Relaxed structures from a DFT study of Ir on Mo's site at the 1/2⟨111⟩ edge dislocation in Mo (Im-3m)

They can include metastable forms and reference structures, such as a clean host or a free molecule. Learned potentials proposed many of the starting structures, and made any amorphous part.

The defect in the dipole's cell (IrMo608), relaxed in PBEsol with the first 429 atoms held:
609
Lattice="39.4671 0 0 0.48 30.9928 -2.5555 0 0 7.6665" pbc="T T T"
Mo 0.737 15.525 -1.279
Mo 3.352 15.666 -1.283
Mo 16.553 15.688 -1.271
Mo 5.978 15.79 -1.285
Mo 13.926 15.808 -1.269
Mo 8.623 15.868 -1.281
Mo 11.278 15.875 -1.274
Mo 0.596 20.058 -1.292
Mo 3.249 20.169 -1.292
Mo 16.651 20.191 -1.264
Mo 5.921 20.255 -1.288
Mo 8.605 20.305 -1.281
Mo 11.294 20.31 -1.274
Mo 13.979 20.27 -1.267
Mo 39.84 24.508 -1.276
Mo 3.116 24.606 -1.279
Mo 16.776 24.633 -1.279
Mo 5.853 24.684 -1.278
Mo 8.585 24.732 -1.278
Mo 11.314 24.739 -1.277
Mo 14.043 24.704 -1.277
Mo 36.798 28.696 -1.271
Mo 39.632 28.833 -1.274
Mo 19.711 28.874 -1.284
Mo 2.982 28.958 -1.275
Mo 16.897 29.002 -1.282
Mo 5.782 29.067 -1.276
Mo 8.563 29.141 -1.276
Mo 14.105 29.103 -1.283
Mo 11.332 29.156 -1.281
Mo 7.921 9.15 -0.061
Mo 0.536 0.027 -0.001
Mo 17.433 0.123 -0.001
Mo 3.369 0.162 -0.002
Mo 6.193 0.287 -0.003
Mo 14.602 0.259 -0.001
Mo 8.998 0.365 -0.001
Mo 11.792 0.355 -0.001
Mo 26 4.092 0.002
Mo 28.751 4.053 -0.001
Mo 31.499 4.063 -0.003
Mo 34.255 4.121 -0.004
Mo 23.237 4.174 0.003
Mo 37.024 4.211 -0.005
Mo 0.342 4.321 -0.009
Mo 20.457 4.281 0.006
Mo 3.151 4.448 -0.015
Mo 17.654 4.41 0.012
Mo 6.005 4.602 -0.018
Mo 14.806 4.567 0.015
Mo 11.882 4.737 0
Mo 8.942 4.756 -0.001
Mo 26.061 8.509 -0.007
Mo 28.769 8.474 -0.003
Mo 31.477 8.481 0.001
Mo 34.185 8.527 0.005
Mo 23.36 8.578 -0.009
Mo 36.887 8.604 0.007
Mo 20.668 8.673 -0.008
Mo 39.581 8.703 0.005
Mo 2.783 8.817 0
Mo 17.996 8.785 -0.003
Mo 15.368 8.926 0.015
Mo 5.402 8.957 -0.021
Mo 10.372 9.237 0.008
Mo 36.768 13.08 0.011
Mo 20.845 13.179 -0.012
Mo 39.395 13.207 0.009
Mo 2.541 13.349 0.006
Mo 18.233 13.32 -0.008
Mo 5.145 13.5 0.004
Mo 15.631 13.474 -0.004
Mo 7.76 13.626 0.002
Mo 13.021 13.609 -0.001
Mo 10.391 13.67 0
Mo 39.271 17.75 -0.011
Mo 2.426 17.883 -0.013
Mo 5.066 17.995 -0.012
Mo 15.719 17.981 0.014
Mo 7.724 18.072 -0.007
Mo 10.396 18.096 0.002
Mo 13.065 18.064 0.01
Mo 39.064 22.264 -0.007
Mo 2.286 22.367 -0.008
Mo 15.813 22.448 0.007
Mo 4.986 22.452 -0.007
Mo 7.693 22.509 -0.004
Mo 10.401 22.529 0.001
Mo 13.109 22.507 0.004
Mo 38.8 26.642 0.008
Mo 2.124 26.756 0.004
Mo 4.898 26.854 0.002
Mo 7.657 26.924 0.001
Mo 10.407 26.95 0
Mo 13.156 26.926 -0.003
Mo 15.914 26.857 -0.004
Mo 35.763 30.797 -0.001
Mo 21.696 30.924 -0.001
Mo 38.594 30.931 -0.001
Mo 12.836 9.119 0.058
Mo 4.847 6.682 1.25
Mo 7.726 6.818 1.226
Mo 30.587 1.847 1.276
Mo 25.041 1.926 1.281
Mo 27.819 1.855 1.279
Mo 33.362 1.905 1.274
Mo 22.242 2.038 1.281
Mo 36.157 2.006 1.274
Mo 38.969 2.127 1.272
Mo 19.421 2.17 1.283
Mo 2.33 2.26 1.269
Mo 16.58 2.319 1.285
Mo 5.179 2.408 1.269
Mo 8.033 2.543 1.271
Mo 13.721 2.477 1.281
Mo 10.875 2.571 1.279
Mo 25.12 6.316 1.276
Mo 27.85 6.268 1.276
Mo 30.578 6.262 1.276
Mo 33.309 6.298 1.277
Mo 22.385 6.396 1.278
Mo 36.044 6.367 1.277
Mo 19.643 6.496 1.283
Mo 38.785 6.46 1.275
Mo 2.066 6.567 1.267
Mo 16.886 6.612 1.296
Mo 14.068 6.742 1.31
Mo 11.056 6.852 1.3
Mo 27.882 10.699 1.27
Mo 30.571 10.69 1.277
Mo 33.258 10.725 1.284
Mo 22.534 10.842 1.262
Mo 25.2 10.752 1.264
Mo 35.934 10.801 1.29
Mo 38.594 10.906 1.29
Mo 1.764 11.03 1.288
Mo 19.887 10.957 1.265
Mo 17.268 11.093 1.27
Mo 4.369 11.178 1.281
Mo 14.681 11.264 1.281
Mo 6.945 11.353 1.271
Mo 12.107 11.42 1.286
Mo 9.524 11.462 1.274
Mo 38.463 15.43 1.279
Mo 1.608 15.573 1.275
Mo 17.425 15.642 1.284
Mo 4.225 15.71 1.271
Mo 6.857 15.822 1.271
Mo 14.804 15.772 1.287
Mo 9.509 15.879 1.276
Mo 12.163 15.86 1.284
Mo 1.477 20.097 1.264
Mo 4.138 20.201 1.263
Mo 14.872 20.248 1.29
Mo 6.814 20.276 1.27
Mo 9.502 20.311 1.276
Mo 12.19 20.302 1.284
Mo 1.288 24.542 1.279
Mo 4.029 24.635 1.277
Mo 6.765 24.704 1.276
Mo 9.495 24.739 1.278
Mo 12.223 24.732 1.278
Mo 14.953 24.684 1.278
Mo 37.745 28.743 1.284
Mo 1.106 28.876 1.282
Mo 3.917 28.997 1.28
Mo 17.833 28.961 1.272
Mo 6.712 29.097 1.28
Mo 12.255 29.145 1.275
Mo 15.033 29.074 1.272
Mo 9.486 29.154 1.278
Mo 37.95 4.246 2.55
Mo 1.275 4.361 2.545
Mo 4.096 4.495 2.539
Mo 6.971 4.659 2.537
Mo 26.964 8.493 2.55
Mo 21.564 8.639 2.547
Mo 24.26 8.552 2.547
Mo 6.254 9.014 2.521
Mo 8.748 9.203 2.507
Mo 19.102 13.271 2.546
Mo 0.676 17.796 2.544
Mo 3.303 17.923 2.542
Mo 5.95 18.025 2.544
Mo 0.491 22.3 2.548
Mo 3.185 22.398 2.547
Mo 5.887 22.475 2.549
Mo 1.48 0.072 2.554
Mo 18.378 0.075 2.554
Mo 4.312 0.206 2.554
Mo 15.544 0.216 2.554
Mo 7.13 0.321 2.553
Mo 12.727 0.331 2.556
Mo 9.93 0.373 2.554
Mo 24.16 4.143 2.558
Mo 26.917 4.074 2.557
Mo 29.666 4.051 2.554
Mo 32.417 4.078 2.552
Mo 35.176 4.148 2.552
Mo 21.386 4.243 2.561
Mo 18.592 4.365 2.566
Mo 15.761 4.51 2.57
Mo 12.871 4.684 2.567
Mo 9.923 4.78 2.555
Mo 29.671 8.472 2.554
Mo 32.38 8.492 2.558
Mo 35.087 8.55 2.561
Mo 37.787 8.635 2.562
Mo 1.008 8.739 2.56
Mo 18.882 8.746 2.551
Mo 3.665 8.86 2.552
Mo 16.235 8.876 2.562
Mo 13.665 9.045 2.599
Mo 11.18 9.222 2.593
Mo 35.006 13.008 2.566
Mo 37.646 13.12 2.566
Mo 0.801 13.253 2.564
Mo 3.409 13.399 2.561
Mo 16.498 13.422 2.551
Mo 6.015 13.547 2.559
Mo 13.892 13.569 2.553
Mo 8.635 13.652 2.557
Mo 11.269 13.661 2.556
Mo 16.6 17.945 2.569
Mo 13.952 18.041 2.567
Mo 8.614 18.086 2.55
Mo 11.287 18.092 2.56
Mo 16.712 22.421 2.562
Mo 8.596 22.52 2.553
Mo 11.304 22.526 2.557
Mo 14.012 22.491 2.56
Mo 39.732 26.682 2.562
Mo 3.05 26.791 2.558
Mo 16.837 26.826 2.55
Mo 5.819 26.882 2.557
Mo 8.574 26.938 2.556
Mo 11.323 26.948 2.554
Mo 14.074 26.907 2.552
Mo 36.706 30.841 2.555
Mo 39.539 30.976 2.555
Mo 28.742 1.844 3.833
Mo 25.969 1.896 3.836
Mo 31.511 1.86 3.83
Mo 34.292 1.935 3.829
Mo 23.177 1.997 3.836
Mo 37.092 2.045 3.829
Mo 20.364 2.124 3.837
Mo 0.443 2.17 3.827
Mo 3.277 2.308 3.824
Mo 17.53 2.267 3.84
Mo 14.674 2.425 3.839
Mo 6.132 2.458 3.825
Mo 8.98 2.568 3.826
Mo 11.822 2.555 3.837
Mo 26.031 6.296 3.831
Mo 28.759 6.262 3.831
Mo 31.488 6.269 3.831
Mo 34.22 6.318 3.832
Mo 23.297 6.366 3.832
Mo 36.957 6.397 3.832
Mo 0.233 6.494 3.828
Mo 20.558 6.461 3.835
Mo 2.987 6.605 3.816
Mo 17.809 6.572 3.845
Mo 5.788 6.724 3.801
Mo 8.73 6.847 3.791
Mo 26.093 10.73 3.821
Mo 28.778 10.691 3.827
Mo 31.467 10.697 3.834
Mo 34.152 10.747 3.842
Mo 23.421 10.809 3.817
Mo 36.823 10.834 3.845
Mo 20.767 10.916 3.819
Mo 39.476 10.945 3.845
Mo 18.138 11.045 3.824
Mo 2.636 11.076 3.842
Mo 5.231 11.236 3.833
Mo 15.54 11.203 3.832
Mo 7.805 11.399 3.826
Mo 12.967 11.376 3.841
Mo 10.387 11.468 3.835
Mo 36.719 15.337 3.837
Mo 39.334 15.478 3.833
Mo 2.48 15.62 3.828
Mo 18.296 15.595 3.837
Mo 15.679 15.732 3.841
Mo 5.101 15.752 3.825
Mo 7.739 15.848 3.828
Mo 13.045 15.837 3.841
Mo 10.394 15.881 3.835
Mo 39.184 20.016 3.82
Mo 2.362 20.134 3.819
Mo 5.028 20.23 3.821
Mo 15.762 20.221 3.846
Mo 7.709 20.293 3.827
Mo 10.398 20.313 3.834
Mo 13.085 20.288 3.841
Mo 38.925 24.473 3.838
Mo 2.202 24.575 3.833
Mo 4.942 24.661 3.832
Mo 7.675 24.72 3.832
Mo 10.405 24.741 3.833
Mo 13.133 24.72 3.833
Mo 15.864 24.66 3.832
Mo 38.689 28.789 3.839
Mo 2.045 28.918 3.836
Mo 18.771 28.919 3.827
Mo 4.851 29.034 3.835
Mo 15.964 29.04 3.828
Mo 7.638 29.122 3.835
Mo 13.179 29.128 3.829
Mo 10.409 29.159 3.832
Mo 15.018 6.695 3.86
Mo 12.106 6.833 3.881
Mo 19.324 0.027 5.11
Mo 2.425 0.117 5.11
Mo 5.254 0.248 5.109
Mo 16.488 0.17 5.109
Mo 8.065 0.348 5.109
Mo 13.663 0.298 5.111
Mo 10.86 0.369 5.109
Mo 25.081 4.116 5.113
Mo 27.834 4.061 5.111
Mo 30.582 4.054 5.108
Mo 33.335 4.097 5.107
Mo 22.313 4.207 5.115
Mo 36.099 4.179 5.106
Mo 19.526 4.322 5.119
Mo 38.878 4.283 5.103
Mo 2.211 4.403 5.099
Mo 5.047 4.546 5.093
Mo 16.71 4.458 5.126
Mo 13.843 4.626 5.127
Mo 7.948 4.712 5.099
Mo 10.895 4.772 5.108
Mo 25.16 8.528 5.103
Mo 27.866 8.482 5.106
Mo 30.574 8.474 5.11
Mo 33.283 8.508 5.114
Mo 22.462 8.607 5.102
Mo 35.988 8.576 5.117
Mo 19.774 8.708 5.104
Mo 38.685 8.668 5.117
Mo 1.898 8.776 5.114
Mo 17.114 8.829 5.112
Mo 4.54 8.907 5.101
Mo 14.512 8.981 5.139
Mo 7.095 9.082 5.061
Mo 9.574 9.234 5.087
Mo 35.888 13.042 5.121
Mo 19.972 13.224 5.099
Mo 38.521 13.163 5.121
Mo 1.672 13.3 5.119
Mo 4.277 13.45 5.115
Mo 17.365 13.37 5.104
Mo 14.762 13.523 5.107
Mo 6.886 13.59 5.114
Mo 12.146 13.64 5.111
Mo 9.513 13.667 5.112
Mo 38.4 17.703 5.101
Mo 1.55 17.84 5.099
Mo 17.478 17.906 5.124
Mo 4.184 17.96 5.098
Mo 14.837 18.013 5.123
Mo 6.836 18.051 5.101
Mo 9.504 18.094 5.109
Mo 12.177 18.081 5.118
Mo 1.388 22.334 5.103
Mo 4.085 22.426 5.103
Mo 6.79 22.494 5.105
Mo 9.499 22.527 5.11
Mo 12.207 22.519 5.113
Mo 14.913 22.471 5.117
Mo 37.864 26.6 5.121
Mo 1.196 26.72 5.116
Mo 3.974 26.824 5.113
Mo 17.761 26.792 5.105
Mo 6.739 26.905 5.112
Mo 9.491 26.947 5.111
Mo 12.239 26.94 5.108
Mo 14.993 26.884 5.107
Mo 34.821 30.755 5.111
Mo 37.65 30.886 5.111
Mo 20.75 30.972 5.11
Mo 12.011 9.179 5.168
Mo 6.746 6.771 6.35
Mo 29.665 1.842 6.388
Mo 26.895 1.872 6.391
Mo 32.435 1.88 6.385
Mo 24.11 1.959 6.391
Mo 35.223 1.969 6.385
Mo 21.304 2.08 6.392
Mo 38.03 2.085 6.383
Mo 1.385 2.214 6.382
Mo 18.477 2.218 6.394
Mo 4.227 2.357 6.38
Mo 15.628 2.372 6.396
Mo 7.084 2.505 6.384
Mo 12.77 2.521 6.391
Mo 9.927 2.575 6.386
Mo 24.209 6.34 6.387
Mo 26.94 6.28 6.386
Mo 29.668 6.26 6.387
Mo 32.398 6.281 6.387
Mo 35.132 6.341 6.387
Mo 21.472 6.427 6.389
Mo 37.871 6.428 6.387
Mo 1.149 6.53 6.381
Mo 18.727 6.533 6.397
Mo 3.913 6.644 6.367
Mo 15.956 6.653 6.412
Mo 13.098 6.794 6.433
Mo 9.837 6.851 6.375
Mo 26.987 10.712 6.378
Mo 29.674 10.688 6.385
Mo 32.363 10.709 6.392
Mo 24.31 10.779 6.374
Mo 35.044 10.772 6.399
Mo 21.649 10.878 6.373
Mo 37.71 10.868 6.401
Mo 0.888 10.987 6.401
Mo 19.011 11 6.377
Mo 3.505 11.125 6.396
Mo 16.403 11.146 6.383
Mo 6.089 11.297 6.385
Mo 13.826 11.325 6.396
Mo 8.665 11.438 6.381
Mo 11.248 11.452 6.396
Mo 37.592 15.383 6.391
Mo 19.162 15.544 -1.278
Mo 27.074 19.599 -1.281
Mo 29.652 19.56 -1.287
Mo 32.236 19.636 -1.266
Mo 24.5 19.766 -1.297
Mo 34.818 19.788 -1.278
Mo 21.915 19.945 -1.278
Mo 37.426 19.93 -1.288
Mo 19.296 20.082 -1.269
Mo 28.195 24.127 -1.281
Mo 25.082 24.275 -1.326
Mo 22.272 24.428 -1.3
Mo 37.092 24.395 -1.264
Mo 19.516 24.543 -1.287
Mo 28.267 28.431 -1.277
Mo 31.108 28.445 -1.269
Mo 25.426 28.543 -1.285
Mo 33.959 28.562 -1.269
Mo 22.564 28.72 -1.286
Mo 31.412 24.176 -1.21
Mo 34.309 24.285 -1.245
Mo 26.353 21.906 -0.139
Mo 28.788 12.91 -0.007
Mo 31.46 12.92 0.003
Mo 26.12 12.955 -0.015
Mo 34.121 12.982 0.009
Mo 23.471 13.051 -0.018
Mo 28.795 17.346 -0.009
Mo 26.162 17.4 0
Mo 31.424 17.373 -0.007
Mo 34.044 17.474 -0.004
Mo 23.56 17.562 -0.004
Mo 36.654 17.612 -0.007
Mo 20.959 17.719 0.003
Mo 18.349 17.861 0.011
Mo 28.817 21.797 0.011
Mo 33.782 22.01 0.032
Mo 23.81 22.107 -0.029
Mo 36.395 22.145 0.004
Mo 21.176 22.254 -0.003
Mo 18.506 22.363 0.004
Mo 30.203 26.243 0.011
Mo 27.27 26.26 -0.003
Mo 33.141 26.373 0.022
Mo 24.351 26.459 -0.017
Mo 35.994 26.514 0.017
Mo 21.497 26.631 -0.016
Mo 18.691 26.757 -0.008
Mo 30.144 30.63 0.002
Mo 27.351 30.657 0.001
Mo 32.947 30.69 0.003
Mo 24.54 30.77 -0.002
Mo 31.261 21.834 0.087
Mo 26.068 24.211 1.226
Mo 23.207 24.383 1.247
Mo 27.909 15.132 1.269
Mo 30.564 15.13 1.276
Mo 25.265 15.218 1.263
Mo 33.212 15.191 1.282
Mo 22.642 15.349 1.268
Mo 35.842 15.3 1.282
Mo 20.032 15.494 1.275
Mo 27.937 19.56 1.263
Mo 30.513 19.573 1.289
Mo 25.362 19.708 1.255
Mo 33.095 19.677 1.289
Mo 35.683 19.837 1.273
Mo 22.784 19.893 1.273
Mo 20.174 20.039 1.284
Mo 38.301 19.974 1.266
Mo 17.535 20.158 1.29
Mo 29.315 24.14 1.315
Mo 32.41 24.212 1.324
Mo 35.247 24.321 1.306
Mo 38.011 24.433 1.286
Mo 20.433 24.506 1.264
Mo 17.69 24.607 1.274
Mo 29.212 28.42 1.284
Mo 26.376 28.494 1.273
Mo 32.058 28.479 1.284
Mo 34.91 28.608 1.287
Mo 23.521 28.658 1.271
Mo 20.663 28.825 1.27
Mo 27.157 21.83 2.43
Mo 27.009 12.935 2.543
Mo 24.352 13.014 2.538
Mo 21.717 13.132 2.54
Mo 29.681 17.324 2.544
Mo 27.044 17.381 2.549
Mo 37.524 17.659 2.547
Mo 24.672 22.053 2.507
Mo 22.06 22.21 2.544
Mo 25.329 26.379 2.544
Mo 22.44 26.581 2.536
Mo 19.623 26.719 2.545
Mo 29.68 12.906 2.553
Mo 32.349 12.935 2.561
Mo 32.301 17.399 2.552
Mo 24.434 17.516 2.557
Mo 34.916 17.517 2.552
Mo 21.828 17.667 2.554
Mo 19.221 17.816 2.563
Mo 32.08 21.9 2.623
Mo 34.641 22.057 2.574
Mo 37.278 22.184 2.555
Mo 19.399 22.33 2.557
Mo 28.247 26.219 2.564
Mo 31.201 26.281 2.57
Mo 34.1 26.424 2.578
Mo 36.934 26.559 2.569
Mo 28.284 30.637 2.558
Mo 31.077 30.641 2.558
Mo 25.482 30.725 2.554
Mo 33.886 30.724 2.557
Mo 22.652 30.866 2.554
Mo 29.593 21.766 2.655
Mo 28.794 15.127 3.826
Mo 31.45 15.142 3.835
Mo 26.144 15.184 3.82
Mo 34.091 15.223 3.838
Mo 23.514 15.301 3.82
Mo 20.901 15.445 3.827
Mo 28.806 19.519 3.812
Mo 26.231 19.671 3.826
Mo 33.955 19.735 3.837
Mo 23.646 19.833 3.822
Mo 36.555 19.884 3.826
Mo 21.047 19.992 3.835
Mo 18.418 20.121 3.844
Mo 27.079 24.102 3.812
Mo 24.136 24.344 3.791
Mo 21.351 24.469 3.814
Mo 18.602 24.576 3.827
Mo 30.16 28.425 3.842
Mo 27.324 28.452 3.831
Mo 33.009 28.519 3.841
Mo 24.475 28.599 3.827
Mo 35.86 28.655 3.842
Mo 21.612 28.774 3.826
Mo 31.378 19.596 3.853
Mo 30.455 24.166 3.871
Mo 33.374 24.254 3.872
Mo 36.173 24.358 3.853
Mo 25.462 22.007 5.031
Mo 27.898 12.919 5.102
Mo 30.57 12.911 5.111
Mo 25.235 12.983 5.094
Mo 33.236 12.956 5.118
Mo 22.592 13.089 5.094
Mo 30.553 17.345 5.107
Mo 27.918 17.354 5.106
Mo 33.175 17.433 5.107
Mo 25.3 17.463 5.106
Mo 22.694 17.614 5.108
Mo 35.785 17.565 5.106
Mo 20.093 17.769 5.117
Ir 27.961 21.735 5.057
Mo 35.512 22.103 5.12
Mo 22.92 22.161 5.092
Mo 38.17 22.223 5.107
Mo 20.291 22.293 5.111
Mo 17.609 22.394 5.116
Mo 29.226 26.208 5.115
Mo 26.297 26.306 5.1
Mo 32.176 26.326 5.138
Mo 23.394 26.523 5.093
Mo 35.049 26.47 5.13
Mo 20.557 26.677 5.098
Mo 29.213 30.629 5.113
Mo 26.418 30.687 5.11
Mo 32.01 30.66 5.113
Mo 23.598 30.817 5.11
Mo 30.447 21.826 5.19
Mo 32.928 21.96 5.159
Mo 29.679 15.124 6.386
Mo 27.027 15.157 6.377
Mo 32.331 15.165 6.393
Mo 24.386 15.254 6.374
Mo 34.968 15.261 6.393
Mo 21.771 15.397 6.381
